Relaxed structures: amorphous La64Zr36 oxide

A learned potential made each cell by melting and quenching, and DFT then relaxed it at 0 K.

A cell of the glass, with its volume free (La24O64Zr14), relaxed in r2SCAN+rVV10:
102
Lattice="11.6416 0 0 0 11.6416 0 0 0 11.6416" pbc="T T T"
O 7.701 10.084 0.028
O 7.597 6.811 0.194
O 4.244 11.323 0.201
O 1.337 8.225 0.251
O 1.569 1.445 0.558
O 9.873 8.306 0.634
Zr 9.563 6.26 0.736
Zr 2.748 3.396 0.792
O 8.816 4.373 0.845
O 2.907 5.444 0.782
La 9.599 11.568 0.819
La 3.623 7.697 1.187
O 11.477 5.992 1.424
O 5.487 9.323 1.405
O 7.709 1.414 1.47
La 10.887 3.417 1.557
La 6.222 4.893 1.569
O 0.638 10.709 1.662
O 4.398 3.276 1.996
La 7.701 8.617 2.066
La 11.627 8.531 2.232
La 5.247 11.534 2.398
Zr 1.122 0.809 2.531
O 5.427 6.782 2.539
O 9.649 9.958 2.604
O 1.565 3.084 2.685
O 10.554 1.324 2.782
O 8.975 6.669 2.811
O 3.031 0.367 3.073
O 2.398 7.817 3.156
O 7.478 4.149 3.304
La 1.279 5.602 3.416
La 7.944 1.943 3.674
O 10.555 4.311 3.778
O 7.329 10.939 3.76
La 3.543 2.897 4.163
O 4.814 9.786 4.269
O 5.674 1.64 4.363
Zr 8.786 5.289 4.392
O 0.666 0.363 4.528
O 3.259 5.236 4.599
La 4.59 7.124 4.644
La 10.036 10.767 4.591
O 0.125 9.257 4.666
La 2.505 10.322 4.868
O 7.019 6.317 5.108
La 11.23 2.526 5.336
Zr 6.506 10.074 5.404
O 8.675 3.494 5.548
O 0.614 5.952 5.47
O 8.28 9.056 5.725
O 1.754 2.906 5.866
O 3.476 0.623 5.987
O 9.481 1.045 6.17
O 9.43 6.207 6.343
Zr 5.292 1.657 6.378
O 4.365 3.441 6.485
O 2.693 8.406 6.507
O 5.802 8.407 6.486
La 0.32 7.948 6.58
Zr 7.588 7.325 6.702
O 6.34 11.499 6.749
La 2.083 4.997 6.966
Zr 8.724 2.842 7.449
Zr 2.366 1.607 7.462
O 0.456 1.102 7.613
O 6.777 2.298 7.624
O 10.629 3.69 7.642
O 6.055 6.152 8.106
La 10.37 11.335 8.137
O 10.892 9.118 8.249
O 4.379 1.558 8.296
Zr 10.079 5.578 8.294
O 0.369 6.169 8.338
La 4.301 7.996 8.441
O 2.16 3.264 8.583
O 8.569 7.126 8.581
Zr 6.974 0.304 8.693
O 8.228 10.433 8.744
La 4.691 4.029 8.897
O 8.384 4.401 8.904
O 3.268 5.974 8.905
O 8.844 1.421 8.986
O 5.342 10.823 9.355
O 2.318 0.431 9.497
Zr 7.139 6.202 9.833
O 6.288 8.093 9.939
La 0.46 2.068 10.069
La 9.324 8.835 10.075
Zr 4.226 0.898 10.243
O 6.286 1.382 10.308
O 10.225 6.123 10.39
O 11.023 11.043 10.496
O 6.208 4.623 10.71
La 1.132 6.134 10.705
O 3.781 8.82 10.662
O 3.799 2.797 10.834
La 8.009 2.772 10.952
Zr 5.708 9.713 11.032
La 1.651 10.432 11.147
O 0.903 3.922 11.391
O 10.198 2.048 11.469

A cell of the glass, with its volume free (La24O64Zr14), relaxed in r2SCAN+rVV10:
102
Lattice="11.6946 0 0 0 11.6946 0 0 0 11.6946" pbc="T T T"
O 8.577 0.727 0.034
O 0.753 0.404 0.212
O 4.767 8.425 0.336
O 9.848 4.488 0.433
O 6.705 10.505 0.403
O 4.504 2.789 0.614
O 7.328 3.095 0.583
O 1.665 3.08 0.758
Zr 8.737 10.469 0.84
O 1.063 5.906 0.919
O 10.777 10.214 1.02
La 2.87 1.059 1.061
O 10.009 7.041 1.211
La 2.841 7.628 1.183
O 7.197 5.789 1.289
O 10.801 2.056 1.512
Zr 8.795 2.134 1.637
O 1.693 9.57 1.682
O 3.682 5.366 1.817
Zr 11.471 0.157 2.115
Zr 8.941 5.582 2.066
La 5.61 4.176 2.243
La 11.49 8.348 2.408
La 5.827 9.323 2.359
O 9.297 0.233 2.497
O 8.373 9.244 2.568
La 1.645 4.386 2.703
O 4.379 11.459 2.703
O 1.503 0.726 2.934
O 6.894 1.658 2.871
O 8.756 3.685 3.026
O 3.853 8.448 3.084
O 4.016 2.654 3.624
O 1.486 6.963 3.636
O 11.327 4.856 3.78
O 11.581 10.289 3.753
La 2.389 10.375 3.795
O 8.542 6.313 3.938
Zr 5.392 0.992 3.958
O 6.472 8.137 4.434
Zr 8.529 8.317 4.437
O 5.167 5.04 4.609
O 10.71 7.76 4.696
O 6.471 11.12 4.72
La 8.675 0.345 4.826
Zr 9.812 3.831 4.769
La 3.667 7.068 4.876
O 2.383 4.894 5.139
O 10.483 2.029 5.223
Zr 0.365 6.163 5.288
Zr 3.982 3.542 5.481
O 9.402 9.991 5.454
O 3.669 9.453 5.706
O 5.249 1.83 5.853
La 7.031 5.877 5.878
Zr 11.329 9.345 5.861
O 8.149 3.745 5.967
O 10.199 5.406 6.024
O 1.122 10.732 6.058
O 1.243 7.943 6.309
O 8.095 7.918 6.476
La 5.985 9.512 6.505
O 2.649 2.66 6.926
O 5.038 7.196 7.019
O 8.561 0.749 7.135
O 0.672 5.428 7.238
La 11.593 0.872 7.285
O 5.08 4.172 7.258
Zr 2.609 9.984 7.404
La 6.987 2.563 7.548
O 10.968 9.142 7.904
O 4.405 10.745 7.927
Zr 1.731 3.93 8.168
La 10.061 4.613 8.186
O 11.669 2.891 8.254
O 7.145 5.782 8.371
O 1.812 11.588 8.446
Zr 5.041 5.749 8.463
La 3.784 1.176 8.712
La 1.137 7.212 8.691
La 8.812 8.201 8.708
O 6.984 9.622 8.752
O 2.968 5.52 8.87
O 2.724 8.825 9.057
O 8.568 3.201 9.228
La 8.466 0.05 9.331
O 10.786 0.456 9.434
O 6.226 1.203 9.369
O 2.381 2.787 9.764
O 9.617 6.271 9.836
O 0.405 4.906 9.962
La 5.021 9.727 10.215
O 5.293 5.17 10.386
La 0.102 10.283 10.511
O 9.257 9.844 10.603
La 7.631 4.858 10.697
O 0.266 7.869 10.768
O 4.058 0.053 10.868
La 11.632 2.45 10.951
La 3.136 4.487 11.248
Zr 11.126 6.065 11.393
La 6.09 1.174 11.691

A cell of the glass, with its volume free (La24O64Zr14), relaxed in r2SCAN+rVV10:
102
Lattice="11.6378 0 0 0 11.6378 0 0 0 11.6378" pbc="T T T"
O 9.168 0.407 0.063
O 0.006 2.423 0.083
La 8.307 4.842 0.373
La 4.998 3 0.608
La 11.524 7.248 0.704
O 1.457 5.077 0.797
La 1.587 0.66 0.866
O 2.029 8.264 1.068
Zr 10.197 10.327 1.339
La 3.428 6.335 1.373
Zr 11.577 3.899 1.551
La 7.255 8.238 1.692
La 4.774 11.124 1.747
O 3.62 1.624 1.788
O 6.927 3.565 1.881
O 11.112 0.265 2.171
O 9.668 3.655 2.217
La 8.211 1.555 2.277
O 8.493 10.328 2.416
O 8.119 6.121 2.492
O 5.54 6.682 2.505
O 11.044 8.867 2.463
O 11.276 5.754 2.72
O 2.585 11.054 2.655
O 4.432 4.199 2.763
O 0.992 2.794 2.896
O 6.274 0.647 3.077
O 5.643 9.371 3.061
Zr 6.22 4.977 3.31
La 1.579 9.209 3.34
O 2.639 6.985 3.507
Zr 9.538 5.464 3.775
La 3.219 2.45 3.93
La 11.305 1.113 4.279
O 8.875 1.49 4.475
La 7.184 10.521 4.483
La 4.577 7.794 4.617
O 7.916 4.48 4.656
La 1.036 5.744 4.653
O 0.186 10.488 4.949
O 10.636 4.112 5.054
O 9.641 7.038 5.106
O 5.564 5.654 5.161
O 0.862 7.834 5.436
O 2.581 4.304 5.521
O 1.641 1.4 5.606
Zr 10.715 8.885 5.642
O 6.456 8.471 5.833
O 3.336 9.607 5.798
O 9.11 10.066 5.839
O 4.732 2.79 5.862
Zr 8.945 3.107 5.851
O 6.29 11.322 6.489
O 10.424 1.88 6.62
Zr 4.269 4.78 6.675
La 7.484 6.568 6.712
La 1.827 10.933 6.786
O 7.448 2.147 6.975
La 0.794 3.191 6.963
O 3.946 6.852 6.974
Zr 5.452 1.406 7.06
La 8.927 0.121 7.422
O 0.438 5.523 7.384
O 11.529 9.252 7.433
O 8.76 4.423 7.542
La 5.061 9.483 7.616
La 1.771 7.438 7.713
O 6.087 4.803 7.821
O 3.753 0.416 7.87
O 3.171 4.602 8.393
O 6.46 7.781 8.646
O 2.66 9.475 8.744
O 9.222 7.359 8.842
O 5.543 2.113 8.945
Zr 7.378 3.293 8.865
O 10.858 0.33 9.04
La 10.413 5.368 9.035
O 11.633 3.137 9.128
O 8.512 10.173 9.264
O 5.834 10.969 9.282
O 8.248 1.346 9.38
La 10.885 9.655 9.644
La 5.182 5.97 9.751
Zr 4.287 0.56 9.877
Zr 7.865 8.293 10.011
O 9.104 3.561 10.078
O 0.86 7.739 10.054
Zr 10.296 1.853 10.196
La 1.969 3.948 10.349
O 6.57 4.153 10.522
Zr 7.411 11.44 10.595
O 3.03 1.964 10.69
O 3.922 7.697 10.835
Zr 2.473 9.019 10.806
O 3.36 10.874 11.23
O 3.931 4.801 11.3
O 7.196 6.856 11.291
O 5.839 0.825 11.498
O 10.574 5.292 11.518
O 6.953 9.67 11.498
O 9.608 8.715 11.57
O 0.412 10.309 11.571
